Relaxed structures from a DFT study of the aqueous cleavage of the Si-N bond of Si(OSiH3)(NH2)2-NHSiH3 (a cluster model of silicon oxynitride) by H3PO4; 3 further explicit waters

They can include metastable forms and fragments. Learned potentials proposed many of the starting structures.

The reactants' complex (20 H, 3 N, 8 O, 1 P and 3 Si atoms, singlet), relaxed in B3LYP-D4 in a continuum of water:
35
pbc="F F F"
N 2.756 -0.946 -1.387
Si 1.112 -0.638 -1.244
N 0.726 1.113 -0.913
O 0.388 -0.895 -2.669
Si -0.943 -1.422 -3.492
N 0.469 -1.464 0.102
Si 0.652 -3.18 0.412
O 1.611 1.548 4.156
P 0.964 1.076 2.9
O -0.563 0.727 3.231
O 1.012 1.978 1.682
O 1.642 -0.332 2.505
O -2.022 1.826 -0.657
O -1.946 -0.186 1.143
O -1.007 3.655 1.038
H 3.258 -0.817 -2.263
H 3.377 -0.938 -0.581
H 1.235 1.743 -1.544
H 0.945 1.416 0.076
H -1.807 -2.207 -2.579
H -0.487 -2.266 -4.619
H -1.685 -0.247 -4.006
H -0.44 -1.096 0.436
H 2.009 -3.456 0.938
H 0.455 -3.985 -0.82
H -0.367 -3.55 1.42
H -0.288 1.328 -1.033
H -1.103 0.413 2.448
H -1.787 2.596 -0.074
H -2.733 2.12 -1.246
H 1.296 -0.714 1.662
H -2.793 -0.618 1.332
H -2.131 0.514 0.467
H -0.268 3.068 1.351
H -1.537 3.839 1.828

The products' complex (20 H, 3 N, 8 O, 1 P and 3 Si atoms, singlet), relaxed in B3LYP-D4 in a continuum of water:
35
pbc="F F F"
N -1.036 -1.913 0.2
Si 0.43 -1.298 -0.447
N 1.768 -1.425 0.619
O 0.834 -2.014 -1.849
Si 1.383 -1.863 -3.395
N -2.056 0.482 1.575
Si -3.442 0.29 2.72
O 1.493 2.083 0.406
P 0.888 1.701 -0.916
O 2.043 1.407 -1.978
O -0.093 2.638 -1.552
O 0.135 0.294 -0.736
O 3.882 -0.114 -0.791
O 0.426 1.165 2.674
O -2.566 2.39 -0.456
H -1.797 -2.103 -0.454
H -0.958 -2.695 0.851
H 3.23 -0.635 -0.251
H 1.697 -0.926 1.507
H 0.659 -0.771 -4.086
H 1.13 -3.148 -4.086
H 2.838 -1.579 -3.393
H -2.258 1.175 0.81
H -3.683 1.616 3.321
H -3.026 -0.708 3.723
H -4.592 -0.174 1.919
H 2.128 -2.364 0.796
H 0.426 1.891 3.315
H 4.26 -0.753 -1.414
H 2.81 0.888 -1.591
H -1.786 -0.419 1.102
H -3.157 2.038 -1.138
H 0.852 1.537 1.853
H -1.174 0.806 2.051
H -1.688 2.502 -0.907

An intermediate (20 H, 3 N, 8 O, 1 P and 3 Si atoms, singlet), relaxed in B3LYP-D4 in a continuum of water:
35
pbc="F F F"
N 1.927 1.28 0.146
Si 0.02 0.858 0.19
N -1.884 0.414 0.105
O -0.338 2.423 -0.17
Si -0.752 3.593 -1.237
N 0.154 0.311 1.812
Si -0.963 -0.303 2.99
O -0.767 -1.642 -2.822
P 0.166 -1.622 -1.646
O -0.559 -2.384 -0.442
O 1.56 -2.154 -1.841
O 0.288 -0.114 -1.139
O 1.11 -2.973 1.547
O -2.436 0.503 -2.752
O 3.039 -1.458 0.297
H 2.215 1.965 0.852
H 2.501 0.429 0.273
H -2.093 -0.568 0.315
H -2.213 0.555 -0.87
H -0.334 4.901 -0.679
H -0.071 3.367 -2.536
H -2.22 3.598 -1.45
H 1.901 -2.471 1.233
H -0.182 -0.656 4.197
H -1.994 0.707 3.352
H -1.691 -1.499 2.498
H -2.481 0.996 0.701
H -3.321 0.228 -3.032
H 1.376 -3.904 1.522
H 0.048 -2.633 0.319
H 2.188 1.673 -0.763
H 2.613 -1.729 -0.561
H -1.868 -0.305 -2.853
H 1.096 0.357 2.199
H 3.963 -1.744 0.242

An intermediate (20 H, 3 N, 8 O, 1 P and 3 Si atoms, singlet), relaxed in B3LYP-D4 in a continuum of water:
35
pbc="F F F"
N -0.666 -1.359 1.695
Si -0.044 -0.858 0.168
N 1.774 -1.147 0.793
O 0.151 -1.906 -1.077
Si 0.973 -2.574 -2.326
N -1.871 -0.432 -0.444
Si -2.017 0.365 -2.06
O 1.321 1.809 1.851
P 0.912 2.111 0.335
O 2.174 2.419 -0.415
O -0.205 3.116 0.281
O 0.333 0.722 -0.2
O 3.493 0.169 -1.169
O -0.818 1.074 3.243
O -2.474 1.977 1.214
H -0.094 -1.945 2.3
H -0.774 0.169 2.849
H 2.46 -0.816 0.088
H 1.977 -0.62 1.649
H 1.525 -1.512 -3.202
H 0.037 -3.423 -3.099
H 2.088 -3.406 -1.809
H -2.28 0.225 0.247
H -3.331 -0.028 -2.614
H -0.933 -0.107 -2.939
H -1.953 1.821 -1.853
H 1.985 -2.13 0.991
H -1.528 1.495 2.707
H 3.262 -0.006 -2.094
H 3.04 1.026 -0.951
H -1.643 -1.631 1.783
H -3.238 2.571 1.2
H 0.535 1.615 2.45
H -2.454 -1.277 -0.414
H -1.717 2.49 0.824

An intermediate (20 H, 3 N, 8 O, 1 P and 3 Si atoms, singlet), relaxed in B3LYP-D4 in a continuum of water:
35
pbc="F F F"
N -2.469 0.836 2.159
Si -1.303 0.207 0.643
N -0.942 1.876 0.31
O -2.673 -0.446 -0.039
Si -3.236 -1.899 -0.541
N -0.411 -0.759 1.766
Si 0.957 -1.757 1.423
O 0.506 1.181 -2.507
P -0.025 -0.273 -2.186
O 1.134 -1.292 -2.541
O -1.224 -0.573 -3.004
O -0.199 -0.365 -0.653
O 1.64 2.296 1.332
O 3.542 -0.803 -1.489
O 2.622 1.827 -1.182
H -2.913 0.046 2.637
H -3.234 1.429 1.823
H -1.567 2.606 0.647
H -0.633 2.108 -0.632
H -4.084 -1.705 -1.741
H -2.134 -2.84 -0.854
H -4.071 -2.501 0.532
H -0.692 -0.756 2.744
H 0.687 -2.846 0.452
H 1.329 -2.397 2.715
H 2.147 -1.006 0.95
H 1.335 1.471 -1.978
H 2.025 -1.125 -2.119
H 0.685 2.191 1.063
H -1.97 1.373 2.875
H 1.73 3.224 1.595
H 4.282 -0.973 -2.094
H 3.742 -1.309 -0.685
H 3.074 0.956 -1.176
H 2.345 1.997 -0.246

An intermediate (20 H, 3 N, 8 O, 1 P and 3 Si atoms, singlet), relaxed in B3LYP-D4 in a continuum of water:
35
pbc="F F F"
N -0.52 -1.298 1.696
Si 0.18 -0.699 0.089
N 1.927 -0.805 0.853
O 0.512 -1.882 -0.965
Si 0.349 -2.895 -2.249
N -1.647 -0.458 -0.561
Si -1.765 0.365 -2.176
O 1.368 1.853 1.89
P 0.939 2.278 0.488
O 2.089 2.721 -0.4
O -0.266 3.204 0.474
O 0.377 0.892 -0.218
O 3.556 0.576 -1.125
O -0.742 0.941 3.28
O -2.407 1.754 1.172
H 0.075 -1.993 2.164
H -0.622 -0.488 2.384
H 2.615 -0.512 0.131
H 2.025 -0.114 1.613
H 1.266 -2.456 -3.325
H -1.052 -2.855 -2.736
H 0.689 -4.266 -1.807
H -2.116 0.186 0.113
H -2.974 -0.176 -2.834
H -0.559 0.031 -2.956
H -1.889 1.811 -1.937
H 2.21 -1.727 1.199
H -1.481 1.307 2.747
H 3.305 0.354 -2.034
H 3.042 1.405 -0.911
H -1.45 -1.726 1.62
H -3.227 2.267 1.131
H 0.066 1.361 2.871
H -2.194 -1.328 -0.558
H -1.676 2.373 0.88

An intermediate (20 H, 3 N, 8 O, 1 P and 3 Si atoms, singlet), relaxed in B3LYP-D4 in a continuum of water:
35
pbc="F F F"
N 0.605 1.69 1.879
Si -0.016 1.317 0.048
N -0.626 0.744 -1.725
O 1.588 1.26 -0.493
Si 2.962 0.391 -0.446
N -0.282 3.02 -0.305
Si 0.861 4.11 -0.97
O -1.76 -0.878 2.473
P -1.549 -0.464 1.063
O -2.474 -1.25 0.06
O -1.715 1.059 0.71
O -0.056 -0.511 0.545
O -3.083 -3.674 0.685
O 0.473 -2.695 -1.026
O -0.674 -4.812 0.241
H -0.152 2.04 2.473
H 1.325 2.417 1.865
H -0.437 -0.242 -1.929
H -0.15 1.292 -2.445
H 3.304 -0.002 0.947
H 4.063 1.225 -0.99
H 2.856 -0.845 -1.265
H -0.186 -4.066 -0.195
H 2.081 4.279 -0.131
H 1.337 3.722 -2.327
H 0.21 5.444 -1.088
H -1.63 0.89 -1.859
H -2.736 -2.196 0.344
H -3.323 -3.76 1.621
H -2.215 -4.152 0.589
H 1.008 0.879 2.358
H -0.176 -5.003 1.05
H 1.425 -2.73 -1.205
H -1.203 3.396 -0.092
H 0.347 -1.896 -0.46

An intermediate (20 H, 3 N, 8 O, 1 P and 3 Si atoms, singlet), relaxed in B3LYP-D4 in a continuum of water:
35
pbc="F F F"
N -0.612 1.588 0.262
Si 0.23 -0.17 0.103
N 1.132 -1.878 -0.134
O 1.717 0.55 0.467
Si 2.666 0.831 1.767
N 0.402 0.148 -1.785
Si 1.844 1.079 -2.364
O -1.715 -2.679 1.736
P -1.673 -1.221 1.364
O -2.863 -0.398 1.786
O -1.339 -0.975 -0.192
O -0.267 -0.549 1.776
O 0.762 -3.676 2.191
O -3.622 1.204 -0.263
O -2.132 1.205 -2.625
H -1.611 1.601 0.015
H -0.156 2.322 -0.285
H 0.662 -2.49 -0.809
H 1.163 -2.419 0.749
H 3.898 1.507 1.293
H 1.982 1.709 2.752
H 3.039 -0.438 2.442
H -0.481 0.607 -2.114
H 1.679 1.209 -3.829
H 1.805 2.407 -1.726
H 3.058 0.307 -2.05
H 2.101 -1.774 -0.448
H -3.431 0.625 0.523
H -0.174 -3.358 2.099
H 1.061 -3.326 3.043
H -0.553 1.891 1.238
H -2.114 2.118 -2.95
H -4.113 1.965 0.079
H 0.372 -0.754 -2.278
H -2.718 1.229 -1.834

A reactant or product on its own (9 H, 2 N, 5 O, 1 P and 2 Si atoms, singlet), relaxed in B3LYP-D4 in a continuum of water:
19
pbc="F F F"
N -0.4 0.583 -2.54
Si -0.103 0.427 -0.908
N 0.391 2.002 -0.101
O -1.401 -0.006 -0.079
Si -2.238 -0.915 1.023
O 1.216 -0.491 -0.641
P 2.02 -0.822 0.742
O 3.334 -1.401 0.358
O 1.93 0.394 1.611
O 1.069 -1.924 1.431
H 0.341 0.707 -3.227
H -1.321 0.817 -2.904
H 0.949 1.747 0.746
H -0.403 2.585 0.193
H -1.758 -0.595 2.384
H -3.666 -0.551 0.887
H -2.046 -2.351 0.725
H 0.994 2.589 -0.692
H 1.093 -2.793 0.995
